Relaxed structures from a DFT study of the etch step *CoCl + *Cl → CoCl2(g) (the Co is an adatom, and takes Cl from the terrace) on Co(0001) with 1.2 Cl per nm² on its terrace

They can include metastable forms and reference structures, such as a clean host or a free molecule. Learned potentials proposed many of the starting structures, and made any amorphous part.

A slab (2 Cl and 65 Co atoms, net moment 117.4 μB), relaxed in r2SCAN+rVV10 with the first 32 atoms held:
67
Lattice="9.8533 0 0 -4.9267 8.5332 0 0 0 22.5" pbc="T T F"
Co 0 1.422 6
Co 2.463 1.422 6
Co 4.927 1.422 6
Co 7.39 1.422 6
Co -1.232 3.555 6
Co 1.232 3.555 6
Co 3.695 3.555 6
Co 6.158 3.555 6
Co -2.463 5.689 6
Co 0 5.689 6
Co 2.463 5.689 6
Co 4.927 5.689 6
Co -3.695 7.822 6
Co -1.232 7.822 6
Co 1.232 7.822 6
Co 3.695 7.822 6
Co 1.232 0.711 8.001
Co 3.695 0.711 8.001
Co 6.158 0.711 8.001
Co 8.622 0.711 8.001
Co 0 2.844 8.001
Co 2.463 2.844 8.001
Co 4.927 2.844 8.001
Co 7.39 2.844 8.001
Co -1.232 4.978 8.001
Co 1.232 4.978 8.001
Co 3.695 4.978 8.001
Co 6.158 4.978 8.001
Co -2.463 7.111 8.001
Co 0 7.111 8.001
Co 2.463 7.111 8.001
Co 4.927 7.111 8.001
Co 1.225 3.564 10.037
Co 6.155 3.562 10.037
Co -0.01 1.422 10.065
Co 2.46 1.414 10.051
Co 4.92 1.416 10.053
Co 7.391 1.422 10.064
Co -1.237 3.565 10.053
Co 3.691 3.559 10.079
Co -2.467 5.692 10.065
Co -0.004 5.692 10.065
Co 2.457 5.701 10.068
Co 4.925 5.701 10.065
Co -3.71 7.819 10.068
Co -1.235 7.83 10.062
Co 1.239 7.82 10.068
Co 3.691 7.821 10.109
Co 1.244 0.719 11.968
Co 3.691 0.741 12.015
Co 6.139 0.721 11.967
Co 8.617 0.762 12.047
Co 2.409 2.834 11.99
Co 4.969 2.838 12
Co -0.012 2.852 11.967
Co 7.394 2.852 11.965
Co -1.234 4.987 11.983
Co 1.246 4.966 11.994
Co 3.693 4.983 12.005
Co 6.14 4.969 11.985
Co -2.46 7.117 11.975
Co -0.009 7.117 11.975
Co 2.423 7.1 12.064
Co 4.962 7.098 12.06
Co 3.664 3.467 13.771
Cl 3.696 7.861 13.865
Cl 3.504 3.51 15.856

A slab (2 Cl and 65 Co atoms, net moment 117.5 μB), relaxed in r2SCAN+rVV10 with the first 32 atoms held:
67
Lattice="9.8533 0 0 -4.9267 8.5332 0 0 0 22.5" pbc="T T F"
Co 0 1.422 6
Co 2.463 1.422 6
Co 4.927 1.422 6
Co 7.39 1.422 6
Co -1.232 3.555 6
Co 1.232 3.555 6
Co 3.695 3.555 6
Co 6.158 3.555 6
Co -2.463 5.689 6
Co 0 5.689 6
Co 2.463 5.689 6
Co 4.927 5.689 6
Co -3.695 7.822 6
Co -1.232 7.822 6
Co 1.232 7.822 6
Co 3.695 7.822 6
Co 1.232 0.711 8.001
Co 3.695 0.711 8.001
Co 6.158 0.711 8.001
Co 8.622 0.711 8.001
Co 0 2.844 8.001
Co 2.463 2.844 8.001
Co 4.927 2.844 8.001
Co 7.39 2.844 8.001
Co -1.232 4.978 8.001
Co 1.232 4.978 8.001
Co 3.695 4.978 8.001
Co 6.158 4.978 8.001
Co -2.463 7.111 8.001
Co 0 7.111 8.001
Co 2.463 7.111 8.001
Co 4.927 7.111 8.001
Co 2.46 1.417 10.042
Co 6.161 3.567 10.043
Co 4.931 5.696 10.046
Co 1.227 7.819 10.05
Co -0.001 1.439 10.063
Co 4.919 1.413 10.053
Co 7.385 1.423 10.053
Co -1.229 3.558 10.094
Co 1.223 3.567 10.101
Co 3.694 3.558 10.067
Co -2.46 5.682 10.071
Co -0.002 5.685 10.11
Co 2.438 5.685 10.051
Co -3.703 7.822 10.051
Co -1.24 7.82 10.06
Co 3.692 7.819 10.054
Co 1.22 0.714 11.968
Co 3.69 0.731 11.996
Co 6.165 0.702 11.978
Co 8.621 0.713 11.971
Co 2.471 2.803 11.988
Co 4.957 2.825 11.992
Co 7.36 2.826 11.969
Co 3.68 5.024 11.981
Co 6.122 4.968 11.996
Co -2.474 7.107 11.972
Co 2.455 7.112 11.972
Co 4.921 7.121 11.981
Co -0.007 7.151 11.977
Co -0.009 2.832 12.069
Co -1.255 4.994 12.055
Co 1.259 4.965 12.125
Co 3.735 3.602 13.763
Cl -0.094 4.267 13.906
Cl 3.63 3.581 15.852

A slab (2 Cl and 65 Co atoms, net moment 117.4 μB), relaxed in r2SCAN+rVV10 with the first 32 atoms held:
67
Lattice="9.8533 0 0 -4.9267 8.5332 0 0 0 22.5" pbc="T T F"
Co 0 1.422 6
Co 2.463 1.422 6
Co 4.927 1.422 6
Co 7.39 1.422 6
Co -1.232 3.555 6
Co 1.232 3.555 6
Co 3.695 3.555 6
Co 6.158 3.555 6
Co -2.463 5.689 6
Co 0 5.689 6
Co 2.463 5.689 6
Co 4.927 5.689 6
Co -3.695 7.822 6
Co -1.232 7.822 6
Co 1.232 7.822 6
Co 3.695 7.822 6
Co 1.232 0.711 8.001
Co 3.695 0.711 8.001
Co 6.158 0.711 8.001
Co 8.622 0.711 8.001
Co 0 2.844 8.001
Co 2.463 2.844 8.001
Co 4.927 2.844 8.001
Co 7.39 2.844 8.001
Co -1.232 4.978 8.001
Co 1.232 4.978 8.001
Co 3.695 4.978 8.001
Co 6.158 4.978 8.001
Co -2.463 7.111 8.001
Co 0 7.111 8.001
Co 2.463 7.111 8.001
Co 4.927 7.111 8.001
Co -0.006 1.423 10.049
Co 4.92 1.413 10.039
Co 2.449 5.696 10.038
Co 2.461 1.423 10.055
Co 7.381 1.427 10.057
Co -1.239 3.567 10.067
Co 1.226 3.562 10.054
Co 3.688 3.558 10.076
Co 6.163 3.578 10.065
Co -2.467 5.692 10.119
Co -0.015 5.686 10.079
Co 4.944 5.689 10.064
Co -3.693 7.819 10.066
Co -1.247 7.818 10.079
Co 1.221 7.821 10.056
Co 3.69 7.819 10.057
Co 1.223 0.714 11.969
Co 3.688 0.737 11.991
Co 6.155 0.709 11.979
Co 8.623 0.716 11.975
Co -0.004 2.841 11.971
Co 2.438 2.833 12.016
Co 4.952 2.813 11.983
Co 7.393 2.816 11.972
Co 1.249 4.964 11.991
Co 3.676 5.021 11.982
Co 0.013 7.123 11.973
Co 2.456 7.114 11.978
Co 4.902 7.132 11.968
Co 6.079 4.938 12.107
Co -1.2 4.954 12.054
Co -2.472 7.156 12.056
Co 3.78 3.605 13.764
Cl -2.436 5.706 13.87
Cl 3.875 3.707 15.851

A molecule (2 Cl and 1 Co atoms, net moment 3 μB), relaxed in r2SCAN+rVV10:
3
pbc="F F F"
Co -0.001 0.001 0.001
Cl -1.781 -1.036 -0.054
Cl 1.782 1.034 0.053

A slab (2 Cl and 65 Co atoms, net moment 117.1 μB), relaxed in r2SCAN+rVV10 with the first 32 atoms held:
67
Lattice="9.8533 0 0 -4.9267 8.5332 0 0 0 22.5" pbc="T T F"
Co 0 1.422 6
Co 2.463 1.422 6
Co 4.927 1.422 6
Co 7.39 1.422 6
Co -1.232 3.555 6
Co 1.232 3.555 6
Co 3.695 3.555 6
Co 6.158 3.555 6
Co -2.463 5.689 6
Co 0 5.689 6
Co 2.463 5.689 6
Co 4.927 5.689 6
Co -3.695 7.822 6
Co -1.232 7.822 6
Co 1.232 7.822 6
Co 3.695 7.822 6
Co 1.232 0.711 8.001
Co 3.695 0.711 8.001
Co 6.158 0.711 8.001
Co 8.622 0.711 8.001
Co 0 2.844 8.001
Co 2.463 2.844 8.001
Co 4.927 2.844 8.001
Co 7.39 2.844 8.001
Co -1.232 4.978 8.001
Co 1.232 4.978 8.001
Co 3.695 4.978 8.001
Co 6.158 4.978 8.001
Co -2.463 7.111 8.001
Co 0 7.111 8.001
Co 2.463 7.111 8.001
Co 4.927 7.111 8.001
Co 1.215 3.563 10.031
Co 6.166 3.563 10.031
Co -0.001 1.43 10.056
Co 2.48 1.41 10.075
Co 4.901 1.41 10.075
Co 7.382 1.43 10.056
Co -1.236 3.565 10.062
Co 3.69 3.581 10.072
Co -2.468 5.701 10.055
Co -0.005 5.701 10.054
Co 2.475 5.679 10.091
Co 4.906 5.679 10.091
Co -3.705 7.82 10.054
Co -1.237 7.843 10.098
Co 1.232 7.821 10.053
Co 3.691 7.828 10.058
Co 1.217 0.717 11.977
Co 6.167 0.717 11.976
Co 8.618 0.718 11.977
Co -0.008 2.843 11.981
Co 2.419 2.846 11.951
Co 4.964 2.848 11.951
Co 7.391 2.844 11.982
Co -1.235 4.981 11.98
Co 1.216 4.966 11.974
Co 6.165 4.966 11.975
Co -2.476 7.112 11.982
Co 0.004 7.112 11.979
Co 2.457 7.118 11.974
Co 4.925 7.118 11.976
Co 3.691 4.994 12.15
Co 3.692 0.717 12.167
Co 3.693 2.796 13.885
Cl 3.718 0.697 14.514
Cl 3.668 4.892 14.503

A slab (2 Cl and 65 Co atoms, net moment 117.4 μB), relaxed in r2SCAN+rVV10 with the first 32 atoms held:
67
Lattice="9.8533 0 0 -4.9267 8.5332 0 0 0 22.5" pbc="T T F"
Co 0 1.422 6
Co 2.463 1.422 6
Co 4.927 1.422 6
Co 7.39 1.422 6
Co -1.232 3.555 6
Co 1.232 3.555 6
Co 3.695 3.555 6
Co 6.158 3.555 6
Co -2.463 5.689 6
Co 0 5.689 6
Co 2.463 5.689 6
Co 4.927 5.689 6
Co -3.695 7.822 6
Co -1.232 7.822 6
Co 1.232 7.822 6
Co 3.695 7.822 6
Co 1.232 0.711 8.001
Co 3.695 0.711 8.001
Co 6.158 0.711 8.001
Co 8.622 0.711 8.001
Co 0 2.844 8.001
Co 2.463 2.844 8.001
Co 4.927 2.844 8.001
Co 7.39 2.844 8.001
Co -1.232 4.978 8.001
Co 1.232 4.978 8.001
Co 3.695 4.978 8.001
Co 6.158 4.978 8.001
Co -2.463 7.111 8.001
Co 0 7.111 8.001
Co 2.463 7.111 8.001
Co 4.927 7.111 8.001
Co -2.47 5.692 10.048
Co 2.46 5.688 10.047
Co 0 1.433 10.088
Co 2.465 1.404 10.072
Co 4.919 1.424 10.1
Co 7.373 1.427 10.062
Co -1.232 3.556 10.06
Co 1.206 3.569 10.058
Co 3.69 3.552 10.063
Co 6.146 3.563 10.061
Co -0.006 5.698 10.056
Co 4.928 5.694 10.055
Co -3.707 7.834 10.064
Co -1.235 7.833 10.065
Co 1.229 7.837 10.074
Co 3.693 7.821 10.05
Co 2.404 2.849 11.936
Co 3.696 0.674 12.046
Co 8.594 0.697 11.962
Co 4.954 2.884 12.047
Co 7.414 2.865 11.963
Co -1.24 4.984 11.975
Co 1.247 5.02 11.983
Co 3.7 5.004 12.009
Co 6.151 4.989 11.993
Co -2.474 7.111 11.968
Co -0.001 7.091 11.973
Co 2.465 7.112 11.979
Co 4.926 7.115 11.981
Co 1.222 0.712 12.057
Co 6.186 0.707 12.06
Co -0.012 2.846 12.068
Co 3.515 3.506 13.842
Cl 4.841 1.438 14.046
Cl 1.363 2.221 14.042
